Relaxed structures: amorphous In7Te76S17

A learned potential made each cell by melting and quenching, and DFT then relaxed it at 0 K.

A cell of the glass, with its volume free (In6S17Te74), relaxed in r2SCAN+rVV10:
97
Lattice="14.9489 0 0 0 14.9489 0 0 0 14.9489" pbc="T T T"
Te 5.605 14.404 0.008
Te 3.707 10.804 0.307
Te 14.007 2.694 0.708
Te 7.266 6.32 0.718
Te 11.713 6.648 0.693
Te 5.356 1.884 1.357
Te 7.278 9.086 1.621
Te 11.246 11.892 1.749
Te 13.838 8.013 1.84
Te 8.432 14.913 1.798
Te 3.14 6.541 1.948
Te 0.912 14.212 2.053
Te 14.814 11.608 2.245
Te 11.929 4.345 2.432
Te 13.44 0.601 2.554
Te 7.545 4.794 3.019
Te 9.474 9.924 3.036
Te 3.214 10.958 3.102
Te 3.949 4.533 3.649
Te 1.707 2.861 3.78
Te 10.038 5.915 3.826
Te 10.16 0.791 3.86
Te 1.848 8.442 3.855
S 4.395 14.229 4.008
Te 5.803 10.241 4.288
Te 14.93 6.137 4.887
Te 6.594 13.799 4.875
Te 10.757 13.304 5.211
Te 12.673 7.686 5.341
Te 7.079 1.588 5.362
Te 14.437 12.147 5.355
Te 12.289 2.831 5.7
Te 5.73 7.257 5.707
Te 8.244 8.434 5.723
Te 2.967 14.335 5.972
Te 9.911 4.143 6.167
Te 2.143 11.66 6.199
S 5.008 2.012 6.531
Te 1.62 2.705 6.534
Te 14.336 14.686 6.508
S 10.859 10.24 6.588
Te 5.349 11.337 6.882
Te 1.806 7.309 6.98
Te 6.429 5.026 7.335
Te 14.231 4.245 7.367
Te 11.793 13.963 7.649
Te 8.746 10.87 7.702
Te 11.769 6.326 7.813
Te 4.251 8.899 7.985
Te 5.457 0.356 8.602
In 12.312 9.8 8.555
Te 9.333 1.665 8.667
Te 8.055 6.71 8.931
S 14.237 11.263 8.868
S 13.423 7.545 9.131
S 9.519 12.678 9.195
Te 13.399 2.238 9.282
Te 0.871 13.941 9.342
Te 1.276 6.071 9.509
S 2.919 10.406 9.64
Te 6.936 2.44 9.749
Te 2.322 1.301 9.928
Te 3.695 4.823 10.081
S 10.605 9.189 10.319
S 6.324 12.08 10.27
Te 11.056 4.423 10.442
Te 6.265 8.672 10.505
S 6.427 14.027 10.766
Te 10.617 0.532 11.006
Te 8.447 5.211 11.254
In 14.384 11.306 11.318
In 10.122 11.459 11.327
Te 0.176 2.379 11.441
Te 4.444 10.889 11.383
S 1.367 12.881 11.645
In 12.366 7.953 11.689
S 14.709 8.92 12.025
S 12.353 5.495 12.131
Te 4.489 6.388 12.178
S 12.302 12.326 12.383
Te 4.254 0.287 12.559
Te 8.691 1.044 12.902
Te 7.667 8.685 12.914
Te 8.299 11.339 13.447
Te 12.396 2.067 13.493
Te 0.584 5.47 13.597
S 11.224 8.718 13.838
Te 2.144 1.408 13.988
Te 0.832 13.878 14.096
Te 3.205 4.814 14.204
Te 9.806 3.172 14.294
Te 6.487 3.481 14.353
In 0.514 8.258 14.435
In 12.439 10.752 14.401
S 3.029 8.633 14.535
S 14.937 11.012 14.744
Te 10.142 13.855 14.871

A cell of the glass, with its volume free (In8S17Te77), relaxed in r2SCAN+rVV10:
102
Lattice="15.1046 0 0 0 15.1046 0 0 0 15.1046" pbc="T T T"
Te 6.097 7.596 0.186
Te 7.237 13.417 0.226
S 3.306 1.492 0.518
S 3.828 8.023 0.761
S 12.482 5.293 0.97
S 7.369 1.702 1.121
S 14.984 2.567 1.246
Te 10.145 9.492 1.264
S 0.835 6.801 1.35
S 11.162 1.821 1.544
Te 11.608 14.553 1.582
Te 10.18 5.519 2.017
Te 1.9 14.439 1.96
S 5.301 4.635 2.098
Te 2.1 10.373 2.096
Te 4.385 13.388 2.18
In 14.803 4.809 2.382
In 3.33 6.298 2.542
In 3.616 2.851 2.555
Te 7.771 10.151 2.633
Te 11.929 10.806 2.933
Te 8.205 12.974 2.955
Te 0.427 12.288 3.246
Te 8.181 1.195 3.27
Te 13.66 8.724 3.549
S 2.009 4.427 3.674
Te 13.213 14.582 3.894
Te 7.77 6.513 4.091
Te 5.758 14.935 4.254
Te 11.804 6.63 4.506
S 13.614 5.064 4.627
S 4.162 1.569 4.654
Te 4.574 7.759 4.692
Te 2.618 9.719 4.792
Te 14.929 1.945 5.215
Te 8.925 8.836 5.312
Te 9.432 4.591 5.518
Te 10.888 0.421 5.58
Te 1.353 14.77 5.673
Te 4.1 12.151 6.072
Te 10.343 11.935 6.276
Te 0.551 7.19 6.696
Te 13.768 9.241 6.686
Te 8.208 0.654 6.833
Te 1.277 3.744 6.845
Te 11.706 2.813 6.959
Te 7.985 12.996 7.272
Te 14.533 13.928 7.491
Te 6.057 3.417 7.675
Te 5.488 10.297 7.667
Te 3.214 1.202 7.788
Te 10.079 7.958 7.829
Te 8.271 5.138 7.991
Te 4.312 5.583 7.986
Te 4.87 14.099 8.294
Te 1.206 11.935 8.366
Te 2.631 8.628 8.468
Te 12.046 11.81 8.499
Te 12.884 5.308 8.629
Te 14.994 3.454 9.204
Te 10.131 2.275 9.337
Te 13.341 9.116 9.504
Te 11.035 14.585 9.529
S 1.761 0.964 9.624
Te 7.994 8.663 9.552
Te 0.573 7.217 9.912
Te 4.228 10.333 10.274
Te 7.1 0.063 10.493
Te 13.52 0.063 10.536
Te 8.595 11.118 10.529
Te 14.896 11.248 10.576
Te 3.625 5.059 10.653
Te 11.753 3.948 10.992
Te 3.62 1.614 11.621
Te 6.11 5.743 11.59
Te 7.719 2.311 11.971
S 0.416 7.93 12.296
Te 5.901 13.171 12.374
Te 5.672 8.487 12.55
Te 11.917 7.015 12.708
Te 12.543 13.76 12.728
Te 3.155 14.195 12.717
S 0.729 0.542 13.033
S 11.49 2.238 13.077
Te 2.654 9.8 13.095
Te 9.54 10.477 13.138
S 14.7 4.201 13.166
Te 9.275 7.684 13.234
Te 5.482 1.955 13.807
Te 13.333 10.735 13.762
S 3.022 4.797 13.885
In 0.924 6.163 14.023
Te 9.597 14.017 13.993
In 1.468 2.731 14.226
Te 4.848 11.118 14.241
Te 0.826 11.624 14.308
In 9.452 1.804 14.597
In 5.588 4.776 14.634
Te 8.691 4.683 14.699
Te 14.152 14.879 14.706
In 12.983 3.094 14.871
Te 13.02 8.176 14.945

A cell of the glass, with its volume free (In6S17Te75), relaxed in r2SCAN+rVV10:
98
Lattice="14.8906 0 0 0 14.8906 0 0 0 14.8906" pbc="T T T"
S 9.724 3.723 0.164
In 0.132 5.942 0.212
S 1.697 0.764 0.271
S 13.879 3.628 0.496
In 12.678 8.672 0.532
Te 7.387 0.354 0.647
Te 3.466 9.753 0.594
Te 8.788 11.257 0.712
In 11.659 5.163 0.86
Te 7.593 8.188 0.921
In 14.654 14.415 1.228
Te 2.567 4.365 1.323
Te 10.051 13.655 1.428
Te 8.069 4.146 1.851
Te 6.446 12.512 1.942
Te 4.916 1.205 2.042
S 10.986 7.353 2.011
S 12.457 10.846 1.951
S 14.663 7.597 2.094
Te 14.704 11.61 2.08
Te 3.902 6.593 2.281
S 2.569 12.977 2.52
Te 5.431 9.842 2.566
In 14.146 3.074 2.948
S 14.026 0.645 3.374
S 12.051 4.379 3.383
In 12.856 6.798 3.734
S 1.234 4.326 3.804
Te 9.798 9.635 3.835
Te 11.033 1.311 3.901
Te 8.323 2.137 3.852
Te 7.346 7.123 4.123
Te 10.396 13.521 4.215
Te 5.514 4.998 4.337
Te 3.083 2.513 4.522
Te 2.442 13.803 4.649
Te 14.287 12.544 4.736
Te 2.212 9.593 4.848
Te 5.087 0.321 4.874
Te 7.842 10.972 5.281
Te 14.472 9.966 5.697
Te 0.139 6.158 5.804
Te 11.224 8.153 5.808
Te 9.545 5.701 6.153
Te 6.156 8.694 6.21
Te 7.072 3.544 6.441
Te 3.146 11.648 6.387
Te 13.975 3.592 6.716
Te 3.935 6.381 6.947
Te 1.964 2.248 7.122
Te 8.702 0.367 7.227
Te 12.957 0.95 7.824
Te 10.768 13.395 7.796
Te 0.476 14.477 7.814
Te 4.473 14.676 7.85
Te 11.598 4.76 7.856
Te 6.592 12.869 8.224
Te 14.22 7.182 8.321
Te 9.375 11.007 8.289
Te 5.226 4.463 8.54
Te 8.252 7.57 8.634
Te 13.97 11.888 8.637
S 1.401 8.494 8.678
Te 5.107 10.38 8.773
S 2.942 7.266 9.144
Te 8.917 2.046 9.427
Te 1.911 3.816 10.001
Te 11.925 9.066 10.341
Te 6.379 1.93 10.518
Te 10.233 6.912 10.541
Te 2.576 12.114 10.541
Te 6.621 9 10.635
S 12.522 3.576 10.733
Te 12.544 1.15 10.764
Te 10.08 11.025 10.992
Te 1.886 1.202 11.081
Te 13.18 12.754 11.111
Te 14.571 4.734 11.537
Te 6.333 13.8 11.576
Te 7.045 5.718 12.061
Te 0.198 8.982 12.138
Te 2.923 9.878 12.165
Te 0.818 13.3 12.27
Te 8.019 3.141 12.547
Te 1.95 6.584 12.934
Te 5.926 11.204 12.875
Te 9.389 14.716 12.999
Te 9.032 8.105 13.382
Te 0.658 2.206 13.483
Te 3.711 4.273 13.592
Te 5.13 0.336 13.723
Te 11.781 1.02 13.791
S 12.792 6.546 13.885
S 10.654 9.834 14.031
S 14.276 10.169 14.016
S 13.027 13.906 14.231
Te 5.688 6.193 14.52
Te 4.177 12.446 14.681

A cell of the glass, with its volume free (In8S17Te77), relaxed in r2SCAN+rVV10:
102
Lattice="15.2241 0 0 0 15.2241 0 0 0 15.2241" pbc="T T T"
Te 1.415 12.758 0.089
Te 10.869 2.027 0.157
Te 4.709 7.447 0.43
Te 3.257 9.874 0.388
Te 6.524 4.466 0.514
Te 8.994 7.871 0.469
Te 8.156 0.877 0.631
Te 14.533 10.987 0.914
Te 4.186 1.413 1.213
Te 5.358 12.995 1.219
Te 11.471 13.21 1.168
Te 0.722 8.332 1.259
Te 1.389 4.911 1.377
Te 8.653 13.331 1.599
Te 14.159 4.089 2.443
Te 13.101 14.897 2.685
Te 6.238 10.371 2.785
Te 11.418 1.823 2.882
Te 6.835 5.631 3.073
Te 13.061 6.752 3.095
Te 9.005 10.562 3.122
Te 2.253 1.343 3.169
Te 1.894 13.229 3.179
Te 10.512 5.816 3.323
Te 2.692 4.216 3.692
Te 12.198 9.774 3.744
Te 14.601 11.617 3.653
S 8.178 2.187 3.987
Te 3.832 7.586 3.998
Te 1.182 8.378 3.999
Te 6.042 3.328 4.342
S 5.421 14.331 4.307
S 9.906 14.111 5.031
In 7.649 15.192 5.07
Te 5.205 9.722 5.275
Te 3.988 0.584 5.515
S 14.66 2.313 5.687
Te 10.673 4.265 5.675
In 9.36 11.744 5.968
Te 1.365 13.897 6.038
S 12.71 13.571 6.257
Te 11.51 9.922 6.388
S 6.887 11.952 6.364
Te 7.833 5.193 6.769
Te 14.541 12.062 6.86
In 13.641 0.519 6.974
Te 4.969 5.467 7.179
Te 1.246 5.841 7.223
Te 1.867 9.817 7.173
In 14.261 4.099 7.341
Te 14.882 8.119 7.257
S 2.488 2.706 7.407
Te 12.094 5.839 7.412
S 7.711 0.502 7.537
In 10.179 14.84 7.48
S 8.246 8.998 7.862
S 11.548 1.609 8.003
Te 3.461 13.825 8.24
In 7.323 13.318 8.408
S 9.721 12.626 8.546
Te 6.021 9.706 8.74
Te 4.442 3.263 8.842
Te 8.69 6.855 8.815
S 14.701 15.123 9.169
In 1.097 1.806 9.305
Te 4.785 7.335 9.513
S 14.466 3.422 9.796
Te 2.81 10.098 9.773
Te 9.035 2.88 10.008
Te 14.065 10.123 10.219
Te 1.845 12.649 10.26
Te 5.583 14.364 10.301
In 12.887 1.466 10.418
Te 2.295 5.29 10.366
Te 11.522 9.084 10.507
Te 12.766 12.794 10.541
S 11.143 14.889 10.974
S 2.693 1.109 11.065
Te 7.031 4.336 11.124
Te 11.53 6.191 11.161
Te 0.121 6.918 11.291
Te 11.024 3.278 11.895
Te 7.887 9.45 12.038
Te 8.112 12.198 12.448
Te 5.191 12.42 12.357
Te 0.194 11.025 12.634
Te 11.277 11.669 12.643
Te 5.831 2.448 12.9
Te 3.426 4.89 12.931
Te 5.268 7.07 12.937
Te 14.311 0.493 12.961
Te 1.592 1.933 13.029
Te 7.972 0.609 13.089
Te 1.56 8.56 13.097
Te 14.569 4.81 13.418
Te 11.274 14.427 13.519
S 9.665 8.848 13.596
Te 12.346 6.452 13.812
Te 4.001 14.625 14.417
S 5.436 11.111 14.89
Te 9.084 5.218 14.953
Te 13.903 2.485 15.13

A cell of the glass, with its volume free (In6S17Te75), relaxed in r2SCAN+rVV10:
98
Lattice="14.9347 0 0 0 14.9347 0 0 0 14.9347" pbc="T T T"
Te 12.761 9.325 0.033
In 6.862 6.681 0.255
S 7.555 9.31 0.265
Te 0.107 12.981 0.371
Te 5.976 3.912 0.454
Te 1.524 3.158 0.562
Te 10.518 12.307 0.613
Te 12.814 5.15 0.668
S 3.741 9.862 0.897
Te 8.656 3.549 1.539
Te 10.614 7.504 1.629
Te 2.933 13.765 1.627
Te 4.23 7.716 1.921
Te 7.699 12.093 1.942
Te 14.34 1.42 2.468
Te 11.596 3.457 2.459
Te 0.573 7.699 2.581
Te 8.346 6.121 2.769
Te 14.412 10.211 2.83
S 12.104 12.602 2.795
Te 3.973 4.257 3
Te 5.966 0.876 3.066
Te 8.358 14.499 3.224
Te 1.817 0.503 3.515
Te 10.797 9.431 3.633
Te 12.179 14.833 3.57
Te 2.356 11.381 3.815
Te 8.205 10.227 4.121
Te 5.074 8.376 4.491
Te 1.547 4.303 4.622
Te 12.732 5.212 4.825
Te 4.88 12.06 5.025
Te 5.686 3.512 5.112
Te 9.626 2.643 5.345
Te 4.741 14.77 5.369
Te 2.489 8.391 5.562
Te 13.851 11.81 5.991
Te 1.578 12.641 6.303
Te 8.71 13.489 6.466
Te 12.099 3.248 6.652
Te 8.175 6.17 6.704
Te 13.806 7.424 6.653
Te 12.465 14.037 6.671
Te 2.219 5.877 6.846
Te 11.122 8.721 6.844
Te 0.189 1.173 6.855
Te 8.013 8.907 7.028
Te 8.104 1.217 7.087
Te 5.381 5.511 7.056
Te 2.669 2.389 7.365
S 6.4 11.568 8.427
Te 2.463 10.085 8.649
S 14.596 4.363 8.679
Te 0.643 14.244 8.908
Te 9.246 12.431 8.981
Te 5.043 13.476 9.129
Te 9.348 5.26 9.187
Te 12.999 6.251 9.306
S 5.233 7.548 9.532
Te 11.943 13.192 9.477
Te 11.162 8.976 9.639
Te 2.928 1.15 9.881
Te 2.648 7.668 10.025
Te 13.396 10.563 9.972
In 6.013 9.829 10.133
S 7.312 4.513 10.242
S 0.13 3.326 10.311
Te 12.075 2.171 10.469
Te 9.464 1.16 10.569
S 6.526 14.653 10.619
Te 1.539 11.75 10.794
S 8.14 8.73 10.92
Te 14.827 8.128 11.24
Te 4.311 3.268 11.273
Te 11.693 4.655 11.539
In 6.891 6.625 11.551
Te 1.934 4.599 11.863
S 5.133 11.191 12.089
In 6.884 13.057 12.513
Te 8.375 2.587 12.633
Te 3.085 13.762 12.586
Te 9.422 11.893 12.754
S 11.653 8.531 12.936
Te 1.301 9.871 12.957
Te 0.569 14.701 13.116
S 12.239 14.884 13.103
S 5.072 7.226 13.26
In 9.162 8.852 13.269
S 8.665 6.295 13.442
Te 12.749 12.439 13.728
Te 14.227 3.552 13.8
In 5.388 9.611 13.983
Te 4.186 0.675 14.552
Te 9.041 0.77 14.636
Te 2.933 5.399 14.553
S 11.547 1.018 14.655
Te 0.171 7.565 14.728
S 6.213 14.258 14.653

A cell of the glass, with its volume free (In8S17Te77), relaxed in r2SCAN+rVV10:
102
Lattice="15.1556 0 0 0 15.1556 0 0 0 15.1556" pbc="T T T"
Te 2.995 0.399 0.061
Te 11.854 9.122 0.094
Te 5.922 12.083 0.099
Te 9.656 7.006 0.359
Te 6.226 4.955 0.658
Te 13.021 13.824 0.767
Te 0.671 10.01 0.915
S 7.913 8.618 1.002
Te 5.484 0.979 1.124
S 1.207 6.352 1.204
Te 11.674 1.334 1.258
S 4.106 8.518 1.348
Te 9.941 11.719 1.643
Te 2.042 12.404 1.661
Te 14.088 6.146 1.918
Te 1.359 1.64 1.957
In 6.078 7.258 2.331
In 4.432 10.831 2.259
Te 8.598 14.02 2.462
Te 4.604 3.81 2.604
Te 8.557 2.424 2.661
Te 10.532 5.994 2.97
In 2.455 7.394 3.17
In 8.481 9.844 3.392
Te 12.339 12.409 3.375
Te 14.382 3.877 3.522
S 10.828 8.326 3.531
Te 5.213 0.057 3.743
S 6.329 11.372 3.827
Te 11.092 1.898 3.906
S 4.381 5.885 3.948
Te 14.71 8.509 3.91
Te 2.555 14.429 3.902
S 7.165 7.883 4.533
S 3.162 9.558 4.517
Te 7.364 3.884 4.761
Te 14.657 13.618 4.91
Te 9.956 14.122 4.895
Te 13.835 1.114 5.12
Te 1.149 5.019 5.243
In 5.535 9.599 5.438
Te 0.756 10.588 5.467
S 9.541 10.699 5.618
Te 11.454 5.425 5.949
In 10.462 8.261 6.066
Te 7.842 0.392 6.226
Te 14.514 6.928 6.232
Te 13.169 11.22 6.536
Te 9.44 3.568 6.588
Te 4.14 13.436 6.583
Te 4.53 2.748 6.764
S 12.613 8.953 7.229
Te 3.459 6.395 7.404
Te 2.229 1.487 7.564
S 5.76 10.216 7.768
In 8.212 10.499 7.751
Te 13.003 1.535 7.894
S 8.768 7.905 7.918
Te 1.792 12.317 7.928
Te 11.549 14.329 8.076
Te 7.917 13.72 8.295
Te 2.797 8.78 8.689
Te 7.382 5.022 8.947
Te 6.079 2.592 9.135
Te 5.212 14.045 9.136
Te 0.899 3.364 9.198
Te 14.38 11.29 9.187
S 10.156 11.094 9.324
In 10.339 8.635 9.728
S 12.323 7.137 9.845
Te 11.805 4.657 9.953
Te 3.086 4.905 9.958
Te 2.058 14.189 10.029
Te 10.028 0.59 10.24
Te 5.724 6.93 10.22
Te 0.69 7.94 10.275
S 12.041 1.908 10.523
Te 13.387 13.475 10.649
Te 6.47 11.684 10.986
S 3.485 1.2 11.467
Te 4.084 10.415 11.623
Te 9.608 12.808 11.686
Te 0.655 12.563 11.906
S 9.155 8.479 12.014
Te 10.118 4.887 12.084
Te 5.539 0.195 12.473
Te 3.53 3.494 12.559
Te 6.555 2.826 12.669
Te 12.429 8.108 12.676
Te 1.762 8.055 12.817
Te 6.306 7.162 12.906
Te 8.221 10.485 12.923
Te 9.314 1.72 12.967
Te 0.176 1.166 13.105
Te 14.078 6.026 13.292
Te 12.786 0.126 13.411
Te 3.679 12.283 13.674
Te 8.349 14.351 13.813
Te 3.848 6.229 13.885
Te 11.882 4.455 14.208
Te 13.868 11.287 14.605
Te 0.356 3.191 14.897
